Relaxed surfaces of YBO3 (R-3c)

Miller indices refer to the conventional cell with roughly a = 5.0 Å, c = 16.6 Å. A slab's termination, or an adsorbate's site, needn't be the most stable one. Unless it was free, the lattice is the bulk crystal's, which may come from another functional.

A (10-17) slab (20 B, 60 O and 20 Y atoms), relaxed in r2SCAN with the first 34 atoms held:
100
Lattice="9.95 0 0 -2.4875 11.48 0 0 0 25.8141" pbc="T T F"
B 2.487 1.927 11.347
O 3.866 1.927 11.347
B 7.462 1.927 11.347
O 8.841 1.927 11.347
O 0.689 8.508 11.811
O 5.664 8.508 11.811
Y 0 0 11.867
Y 4.975 0 11.867
O 1.798 2.972 11.923
O 6.773 2.972 11.923
O -1.378 9.553 12.387
B 0 9.553 12.387
O 3.597 9.553 12.387
B 4.975 9.553 12.387
O -0.689 4.654 12.851
O 4.286 4.654 12.851
Y 2.487 7.626 12.907
Y 7.462 7.626 12.907
O 0.689 10.599 12.963
O 5.664 10.599 12.963
B 0 5.7 13.427
O 1.378 5.7 13.427
B 4.975 5.7 13.427
O 6.353 5.7 13.427
O 0.689 0.801 13.891
O 5.664 0.801 13.891
Y 2.487 3.773 13.947
Y 7.462 3.773 13.947
O -0.689 6.745 14.003
O 4.286 6.745 14.003
B 0 1.846 14.467
O 3.597 1.846 14.467
B 4.975 1.846 14.467
O 8.572 1.846 14.467
O 1.089 0.769 7.841
O 6.212 1.212 7.753
O 8.678 0.995 7.898
B 0.015 1.464 8.173
Y 7.678 2.904 8.192
O 3.88 1.471 8.308
B 5.124 1.905 8.273
O 1.28 9.027 8.574
O -0.049 2.746 8.752
O 5.573 3.146 8.808
O 3.72 9.074 8.765
O 6.503 8.518 8.884
Y 4.769 11.089 8.914
Y 0.138 11.308 8.872
B 2.45 9.521 9.045
O -1.262 9.417 9.393
B 7.309 9.48 9.401
O 8.143 4.635 9.653
O 3.576 5.3 9.735
O 2.37 10.689 9.799
Y 4.902 7.463 9.867
Y 0.098 7.708 9.887
O 1.159 5.641 9.984
O 6.693 10.598 9.984
B 2.485 5.977 10.147
B 7.545 5.686 10.329
O 6.185 5.741 10.439
O 6.794 0.899 10.719
Y 0.05 3.812 10.725
O 1.838 0.838 10.796
Y 4.918 3.861 10.777
O 2.75 7.207 10.758
O 8.313 6.679 10.906
O 1.637 8.574 14.908
O 0.649 2.935 15.018
Y 5.032 11.392 15.037
O 5.644 2.874 15.095
O 7.2 8.046 15.056
Y -0.05 11.441 15.089
O 3.765 9.512 15.375
B 2.405 9.567 15.485
B 7.465 9.275 15.667
O 3.257 4.655 15.831
O -1.159 9.612 15.83
Y -0.098 7.544 15.927
Y 5.048 7.79 15.947
O 7.58 4.564 16.015
O 6.374 9.952 16.079
O 1.807 10.618 16.161
O 1.262 5.836 16.421
B 2.641 5.773 16.413
B 7.5 5.732 16.769
Y -0.138 3.945 16.942
Y 5.181 4.164 16.9
O 3.447 6.735 16.93
O 6.864 0.627 17.006
O 6.23 6.179 17.049
O 2.537 1.027 17.062
O -1.28 6.226 17.24
B 7.313 1.868 17.541
O 8.557 2.301 17.507
Y 4.76 0.869 17.622
B 2.472 2.309 17.641
O 3.76 2.778 17.916
O 1.398 3.004 17.973
O 6.225 2.561 18.061
